Relaxed surfaces of Co2FeSn (Fm-3m)

Miller indices refer to the conventional cell with roughly a = 6.0 Å. A slab's termination, or an adsorbate's site, needn't be the most stable one. Unless it was free, the lattice is the bulk crystal's, which may come from another functional.

A (110) slab with CH3 added as an adsorbate (CCo16Fe8H3Sn8, net moment 44.4 μB), relaxed in RPBE with the first 16 atoms held:
36
Lattice="4.2827 6.0567 0 -4.2827 6.0567 0 0 0 20.7041" pbc="T T F"
Sn 0 3.028 5.556
Sn 0 9.085 5.556
Fe 0 0 6.034
Fe 0 6.057 6.034
Co -2.141 4.525 6.066
Co 2.141 4.525 6.066
Co -2.141 7.588 6.066
Co 2.141 7.588 6.066
Co 0 1.56 7.942
Co 0 4.497 7.942
Co 0 7.617 7.942
Co 0 10.553 7.942
Fe -2.141 3.028 8.01
Fe 2.141 3.028 8.01
Sn -2.141 6.057 8.118
Sn 2.141 6.057 8.118
Sn -0.012 3.028 10.08
Sn 0.011 9.085 10.081
Fe -0.005 0.023 10.224
Fe -0.005 6.034 10.224
Co -2.144 4.592 10.271
Co 2.126 4.58 10.258
Co -2.157 7.533 10.258
Co 2.139 7.522 10.271
Co -0.034 1.609 12.223
Co -0.034 4.448 12.223
Co -0.007 7.579 12.152
Fe -2.069 9.085 12.156
Fe 2.114 9.085 12.237
Co -0.007 10.591 12.152
Sn 2.113 6.023 12.587
Sn -2.17 6.09 12.587
C -0.636 3.028 13.825
H -0.065 2.144 14.207
H -0.063 3.911 14.207
H -1.592 3.029 14.391
